Relaxed surfaces of Sn7NiCu6Li2Mg6 (R3)

Miller indices refer to the conventional cell with roughly a = 11.5 Å, c = 10.7 Å. A slab's termination, or an adsorbate's site, needn't be the most stable one. Unless it was free, the lattice is the bulk crystal's, which may come from another functional.

A (0001) slab (12 Cu, 4 Li, 12 Mg, 2 Ni and 14 Sn atoms), relaxed in RPBE with the first 22 atoms held:
44
Lattice="11.8132 0 0 5.9066 10.2305 0 0 0 20.77" pbc="T T F"
Sn 9.218 0.507 9.052
Sn 1.737 1.994 9.052
Sn 10.198 4.972 9.097
Sn 14.222 6.345 9.097
Sn 6.765 7.729 9.052
Sn 11.02 9.144 9.097
Sn 5.907 3.41 9.183
Li 0 0 9.968
Li 11.813 6.82 10.802
Mg 6.729 0.982 10.898
Mg 3.393 3.912 10.898
Mg 7.598 5.336 10.898
Mg 10.88 2.556 10.958
Mg 15.973 8.144 10.958
Mg 8.587 9.761 10.958
Cu 9.32 0.494 11.778
Cu 1.674 1.912 11.778
Ni 5.907 3.41 11.786
Cu 6.725 7.825 11.778
Cu 10.134 4.942 11.87
Cu 14.28 6.305 11.87
Cu 11.026 9.214 11.87
Li 0 0 7.239
Mg 12.621 4.44 7.377
Mg 9.348 7.311 7.377
Mg 13.471 8.71 7.377
Mg 4.24 1.41 7.459
Mg 8.472 2.967 7.459
Mg 5.007 5.854 7.459
Cu 6.744 0.966 8.18
Cu 3.371 3.907 8.18
Cu 7.604 5.358 8.18
Ni 11.813 6.82 8.236
Cu 11.002 2.41 8.276
Cu 16.039 8.323 8.276
Cu 8.399 9.728 8.276
Sn 4.299 1.546 12.648
Sn 8.325 2.95 12.648
Sn 12.669 4.316 12.628
Sn 5.096 5.735 12.648
Sn 9.216 7.331 12.628
Sn 13.554 8.814 12.628
Sn 0 0 12.882
Li 11.813 6.82 13.655

A (0001) slab (12 Cu, 4 Li, 12 Mg, 2 Ni and 14 Sn atoms), relaxed in RPBE with the first 22 atoms held:
44
Lattice="11.8132 0 0 5.9066 10.2305 0 0 0 20.77" pbc="T T F"
Li 0 0 5.989
Mg 12.621 4.44 6.127
Mg 9.348 7.311 6.127
Mg 13.471 8.71 6.127
Mg 4.24 1.41 6.209
Mg 8.472 2.967 6.209
Mg 5.007 5.854 6.209
Cu 6.744 0.966 6.93
Cu 3.371 3.907 6.93
Cu 7.604 5.358 6.93
Cu 11.002 2.41 7.026
Ni 11.813 6.82 6.986
Cu 16.039 8.323 7.026
Cu 8.399 9.728 7.026
Sn 9.218 0.507 7.802
Sn 1.737 1.994 7.802
Sn 10.198 4.972 7.847
Sn 14.222 6.345 7.847
Sn 6.765 7.729 7.802
Sn 11.02 9.144 7.847
Sn 5.907 3.41 7.933
Li 0 0 8.718
Li 11.813 6.82 9.612
Mg 6.755 0.892 9.689
Mg 3.302 3.935 9.689
Mg 7.663 5.404 9.689
Mg 10.933 2.548 9.806
Mg 15.953 8.194 9.806
Mg 8.553 9.718 9.806
Ni 5.907 3.41 10.532
Cu 9.334 0.486 10.615
Cu 1.661 1.904 10.615
Cu 6.725 7.84 10.615
Cu 10.131 4.918 10.875
Cu 14.302 6.315 10.875
Cu 11.007 9.228 10.875
Sn 4.302 1.571 11.383
Sn 8.302 2.94 11.383
Sn 5.116 5.719 11.383
Sn 12.676 4.311 11.501
Sn 9.209 7.327 11.501
Sn 13.554 8.822 11.501
Sn 0 0 11.679
Li 11.813 6.82 12.515

A (0001) slab (12 Cu, 4 Li, 12 Mg, 2 Ni and 14 Sn atoms), relaxed in RPBE with the first 22 atoms held:
44
Lattice="11.8132 0 0 5.9066 10.2305 0 0 0 20.77" pbc="T T F"
Li 11.813 6.82 5.865
Sn 0 0 6.638
Sn 4.299 1.546 6.872
Sn 8.325 2.95 6.872
Sn 12.669 4.316 6.892
Sn 5.096 5.735 6.872
Sn 9.216 7.331 6.892
Sn 13.554 8.814 6.892
Cu 10.134 4.942 7.65
Cu 14.28 6.305 7.65
Cu 11.026 9.214 7.65
Cu 9.32 0.494 7.742
Cu 1.674 1.912 7.742
Ni 5.907 3.41 7.734
Cu 6.725 7.825 7.742
Mg 6.729 0.982 8.622
Mg 10.88 2.556 8.562
Mg 3.393 3.912 8.622
Mg 7.598 5.336 8.622
Mg 15.973 8.144 8.562
Mg 8.587 9.761 8.562
Li 11.813 6.82 8.718
Li 0 0 9.577
Sn 5.907 3.41 10.439
Sn 10.188 4.958 10.476
Sn 14.239 6.344 10.476
Sn 11.013 9.159 10.476
Sn 9.238 0.472 10.655
Sn 1.696 1.994 10.655
Sn 6.786 7.764 10.655
Cu 10.974 2.422 11.296
Ni 11.813 6.82 11.292
Cu 16.042 8.293 11.296
Cu 8.424 9.746 11.296
Cu 6.743 0.959 11.367
Cu 3.366 3.912 11.367
Cu 7.611 5.36 11.367
Mg 4.253 1.423 12.112
Mg 8.454 2.972 12.112
Mg 5.012 5.836 12.112
Mg 12.61 4.474 12.192
Mg 9.383 7.304 12.192
Mg 13.447 8.683 12.192
Li 0 0 12.346

A (0001) slab with H added as an adsorbate (12 Cu, 1 H, 4 Li, 12 Mg, 2 Ni and 14 Sn atoms), relaxed in RPBE with the first 22 atoms held:
45
Lattice="11.8132 0 0 5.9066 10.2305 0 0 0 20.77" pbc="T T F"
Li 11.813 6.82 5.865
Sn 0 0 6.638
Sn 4.299 1.546 6.872
Sn 8.325 2.95 6.872
Sn 12.669 4.316 6.892
Sn 5.096 5.735 6.872
Sn 9.216 7.331 6.892
Sn 13.554 8.814 6.892
Cu 10.134 4.942 7.65
Cu 14.28 6.305 7.65
Cu 11.026 9.214 7.65
Cu 9.32 0.494 7.742
Cu 1.674 1.912 7.742
Ni 5.907 3.41 7.734
Cu 6.725 7.825 7.742
Mg 6.729 0.982 8.622
Mg 10.88 2.556 8.562
Mg 3.393 3.912 8.622
Mg 7.598 5.336 8.622
Mg 15.973 8.144 8.562
Mg 8.587 9.761 8.562
Li 11.813 6.82 8.718
Li 17.709 10.226 9.57
Sn 5.9 3.399 10.425
Sn 10.197 4.963 10.44
Sn 14.225 6.333 10.396
Sn 11.006 9.142 10.398
Sn 1.681 1.983 10.634
Sn 6.775 7.764 10.637
Sn 9.231 0.447 10.659
Cu 6.736 0.932 11.339
Cu 10.967 2.421 11.272
Cu 3.349 3.902 11.335
Cu 7.61 5.361 11.336
Cu 16.016 8.27 11.274
Cu 8.424 9.731 11.267
Ni 11.809 6.814 11.415
Mg 4.248 1.4 12.034
Mg 8.451 2.972 12.03
Mg 4.992 5.824 12.036
Mg 12.615 4.48 12.142
Mg 9.384 7.302 12.137
Mg 13.408 8.641 12.155
Li 5.902 10.215 12.303
H 12.087 7.126 12.919

A (0001) slab with H added as an adsorbate (12 Cu, 1 H, 4 Li, 12 Mg, 2 Ni and 14 Sn atoms), relaxed in RPBE with the first 22 atoms held:
45
Lattice="11.8132 0 0 5.9066 10.2305 0 0 0 20.77" pbc="T T F"
Li 11.813 6.82 5.865
Sn 0 0 6.638
Sn 4.299 1.546 6.872
Sn 8.325 2.95 6.872
Sn 12.669 4.316 6.892
Sn 5.096 5.735 6.872
Sn 9.216 7.331 6.892
Sn 13.554 8.814 6.892
Cu 10.134 4.942 7.65
Cu 14.28 6.305 7.65
Cu 11.026 9.214 7.65
Cu 9.32 0.494 7.742
Cu 1.674 1.912 7.742
Ni 5.907 3.41 7.734
Cu 6.725 7.825 7.742
Mg 6.729 0.982 8.622
Mg 10.88 2.556 8.562
Mg 3.393 3.912 8.622
Mg 7.598 5.336 8.622
Mg 15.973 8.144 8.562
Mg 8.587 9.761 8.562
Li 11.813 6.82 8.718
Li 11.805 0 9.566
Sn 5.915 3.43 10.376
Sn 10.193 4.995 10.381
Sn 14.226 6.36 10.466
Sn 11.024 9.182 10.464
Sn 1.67 2.012 10.623
Sn 6.781 7.777 10.615
Sn 9.242 0.506 10.668
Cu 6.752 0.995 11.344
Cu 10.958 2.467 11.277
Cu 3.356 3.92 11.329
Ni 11.804 6.839 11.282
Cu 16.039 8.32 11.28
Cu 8.412 9.76 11.269
Cu 7.605 5.389 11.442
Mg 4.245 1.445 12.012
Mg 4.99 5.854 12.006
Mg 8.446 3.043 12.079
Mg 12.587 4.497 12.149
Mg 9.386 7.326 12.126
Mg 13.444 8.7 12.159
Li 11.81 0.031 12.305
H 7.832 4.789 12.931

A (21-31) slab (12 Cu, 4 Li, 12 Mg, 2 Ni and 14 Sn atoms), relaxed in RPBE with the first 22 atoms held:
44
Lattice="7.7318 0 0 3.8536 15.6167 0 0 0 20.86" pbc="T T F"
Cu 2.66 0.003 9.005
Cu 6.426 2.175 9.013
Cu 2.571 4.536 8.955
Cu 6.383 6.676 8.973
Cu 2.574 8.882 8.95
Ni 6.416 11.123 8.981
Cu 10.283 13.42 9.07
Mg 0.126 0.016 9.816
Mg 3.763 2.348 9.89
Mg 7.733 4.435 9.914
Mg 7.697 8.919 9.908
Mg 3.856 11.146 9.879
Li 7.668 13.293 9.868
Mg 3.896 6.664 10.055
Li 8.991 15.586 10.805
Sn 6.446 11.197 11.614
Sn 2.568 8.904 11.652
Sn 6.353 15.604 11.74
Sn 6.483 2.302 11.758
Sn 2.475 4.493 11.797
Sn 6.527 6.623 11.778
Sn 10.318 13.312 11.752
Li 3.871 6.712 7.115
Sn 9.018 15.564 7.944
Sn 1.284 2.252 8.046
Sn 5.185 4.381 8.1
Sn 5.192 9.03 8.138
Sn 8.923 6.694 8.161
Sn 8.894 11.211 8.311
Sn 5.259 13.309 8.3
Ni 7.716 4.428 12.514
Cu 3.867 2.178 12.591
Cu 7.743 8.927 12.554
Cu 3.868 11.123 12.597
Cu 7.745 13.441 12.575
Cu 11.508 15.602 12.591
Cu 3.883 6.688 12.657
Li 9.002 6.684 13.331
Mg 5.185 8.94 13.317
Mg 1.264 2.249 13.401
Mg 5.153 4.434 13.359
Mg 8.986 11.143 13.365
Mg 5.16 13.361 13.392
Mg 5.144 0.001 13.667

A (21-31) slab (12 Cu, 4 Li, 12 Mg, 2 Ni and 14 Sn atoms), relaxed in RPBE with the first 22 atoms held:
44
Lattice="7.7318 0 0 3.8536 15.6167 0 0 0 20.86" pbc="T T F"
Li 3.871 6.712 5.865
Sn 9.018 15.564 6.694
Sn 1.284 2.252 6.796
Sn 5.185 4.381 6.85
Sn 8.923 6.694 6.911
Sn 5.192 9.03 6.888
Sn 8.894 11.211 7.061
Sn 5.259 13.309 7.05
Cu 2.571 4.536 7.705
Cu 6.383 6.676 7.723
Cu 2.574 8.882 7.7
Ni 6.416 11.123 7.731
Cu 2.66 0.003 7.755
Cu 6.426 2.175 7.763
Cu 10.283 13.42 7.82
Mg 0.126 0.016 8.566
Mg 3.763 2.348 8.64
Mg 3.856 11.146 8.629
Li 7.668 13.293 8.618
Mg 7.733 4.435 8.664
Mg 7.697 8.919 8.658
Mg 3.896 6.664 8.805
Li 8.995 15.598 9.549
Sn 6.459 11.207 10.391
Sn 6.472 2.277 10.627
Sn 2.573 8.881 10.599
Sn 10.309 13.346 10.583
Sn 6.374 15.611 10.59
Sn 2.511 4.498 10.719
Sn 6.552 6.637 10.661
Ni 7.729 4.42 11.303
Cu 7.747 8.944 11.344
Cu 3.869 2.189 11.387
Cu 3.869 11.136 11.36
Cu 7.743 13.439 11.361
Cu 11.527 15.601 11.382
Cu 3.915 6.69 11.459
Mg 5.209 8.973 12.121
Mg 1.263 2.242 12.213
Mg 5.187 4.435 12.187
Li 9.01 6.684 12.198
Mg 8.981 11.164 12.159
Mg 5.168 13.349 12.179
Mg 9.004 15.608 12.443

A (21-31) slab (12 Cu, 4 Li, 12 Mg, 2 Ni and 14 Sn atoms), relaxed in RPBE with the first 22 atoms held:
44
Lattice="7.7318 0 0 3.8536 15.6167 0 0 0 20.86" pbc="T T F"
Mg 5.144 0.001 5.943
Mg 1.264 2.249 6.209
Mg 8.986 11.143 6.245
Mg 5.16 13.361 6.218
Mg 5.153 4.434 6.251
Li 9.002 6.684 6.279
Mg 5.185 8.94 6.293
Cu 3.867 2.178 7.019
Cu 3.883 6.688 6.953
Cu 3.868 11.123 7.013
Cu 7.745 13.441 7.035
Cu 11.508 15.602 7.019
Ni 7.716 4.428 7.096
Cu 7.743 8.927 7.056
Sn 2.475 4.493 7.813
Sn 6.527 6.623 7.832
Sn 6.483 2.302 7.852
Sn 10.318 13.312 7.858
Sn 6.353 15.604 7.87
Sn 2.568 8.904 7.958
Sn 6.446 11.197 7.996
Li 8.991 15.586 8.805
Mg 3.886 6.622 9.667
Li 7.745 13.351 9.704
Mg 0.075 0.062 9.845
Mg 3.804 2.396 9.793
Mg 7.736 4.46 9.792
Mg 7.674 8.825 9.782
Mg 3.83 11.067 9.757
Ni 6.407 11.093 10.598
Cu 10.311 13.418 10.643
Cu 2.68 0.041 10.65
Cu 6.41 2.188 10.719
Cu 6.362 6.662 10.841
Cu 2.563 8.875 10.833
Cu 2.573 4.52 10.956
Sn 5.289 13.308 11.202
Sn 8.869 11.21 11.284
Sn 5.19 9.038 11.549
Sn 1.286 2.229 11.621
Sn 8.916 6.695 11.594
Sn 5.197 4.37 11.654
Sn 9.012 15.55 11.696
Li 3.886 6.725 12.609

A (21-31) slab with H added as an adsorbate (12 Cu, 1 H, 4 Li, 12 Mg, 2 Ni and 14 Sn atoms), relaxed in RPBE with the first 22 atoms held:
45
Lattice="7.7318 0 0 3.8536 15.6167 0 0 0 20.86" pbc="T T F"
Li 3.871 6.712 5.865
Sn 9.018 15.564 6.694
Sn 1.284 2.252 6.796
Sn 5.185 4.381 6.85
Sn 8.923 6.694 6.911
Sn 5.192 9.03 6.888
Sn 8.894 11.211 7.061
Sn 5.259 13.309 7.05
Cu 2.571 4.536 7.705
Cu 6.383 6.676 7.723
Cu 2.574 8.882 7.7
Ni 6.416 11.123 7.731
Cu 2.66 0.003 7.755
Cu 6.426 2.175 7.763
Cu 10.283 13.42 7.82
Mg 0.126 0.016 8.566
Mg 3.763 2.348 8.64
Mg 3.856 11.146 8.629
Li 7.668 13.293 8.618
Mg 7.733 4.435 8.664
Mg 7.697 8.919 8.658
Mg 3.896 6.664 8.805
Li 8.969 15.593 9.536
Sn 6.429 11.205 10.401
Sn 6.434 2.297 10.53
Sn 2.496 0.061 10.622
Sn 2.493 4.511 10.576
Sn 6.534 6.604 10.589
Sn 2.534 8.844 10.617
Sn 10.285 13.374 10.587
Cu 7.714 8.915 11.333
Cu 3.835 11.136 11.341
Cu 7.717 13.476 11.337
Cu 7.646 0.04 11.366
Cu 3.843 2.247 11.382
Ni 7.717 4.424 11.405
Cu 3.889 6.663 11.435
Mg 5.179 8.94 12.059
Mg 8.953 11.159 12.077
Mg 5.139 13.379 12.106
Mg 1.212 2.345 12.222
Mg 5.21 4.435 12.191
Li 8.953 6.562 12.258
Mg 5.14 0.066 12.415
H 7.973 4.125 12.926

A (21-31) slab with H added as an adsorbate (12 Cu, 1 H, 4 Li, 12 Mg, 2 Ni and 14 Sn atoms), relaxed in RPBE with the first 22 atoms held:
45
Lattice="7.7318 0 0 3.8536 15.6167 0 0 0 20.86" pbc="T T F"
Li 3.871 6.712 5.865
Sn 9.018 15.564 6.694
Sn 1.284 2.252 6.796
Sn 5.185 4.381 6.85
Sn 8.923 6.694 6.911
Sn 5.192 9.03 6.888
Sn 8.894 11.211 7.061
Sn 5.259 13.309 7.05
Cu 2.571 4.536 7.705
Cu 6.383 6.676 7.723
Cu 2.574 8.882 7.7
Ni 6.416 11.123 7.731
Cu 2.66 0.003 7.755
Cu 6.426 2.175 7.763
Cu 10.283 13.42 7.82
Mg 0.126 0.016 8.566
Mg 3.763 2.348 8.64
Mg 3.856 11.146 8.629
Li 7.668 13.293 8.618
Mg 7.733 4.435 8.664
Mg 7.697 8.919 8.658
Mg 3.896 6.664 8.805
Li 8.985 15.577 9.543
Sn 6.434 11.179 10.335
Sn 2.544 8.851 10.493
Sn 6.442 2.259 10.628
Sn 6.526 6.633 10.609
Sn 10.251 13.296 10.604
Sn 6.358 15.581 10.594
Sn 2.483 4.497 10.704
Ni 7.701 4.417 11.289
Cu 3.82 11.093 11.338
Cu 3.846 2.178 11.378
Cu 3.883 6.69 11.44
Cu 7.727 8.919 11.409
Cu 7.706 13.389 11.368
Cu 11.496 15.572 11.359
Mg 5.18 8.956 12.067
Mg 5.134 13.301 12.124
Mg 1.244 2.229 12.162
Mg 5.165 4.446 12.151
Li 8.991 6.7 12.195
Mg 8.928 11.069 12.181
Mg 8.976 15.587 12.419
H 7.91 9.432 12.939
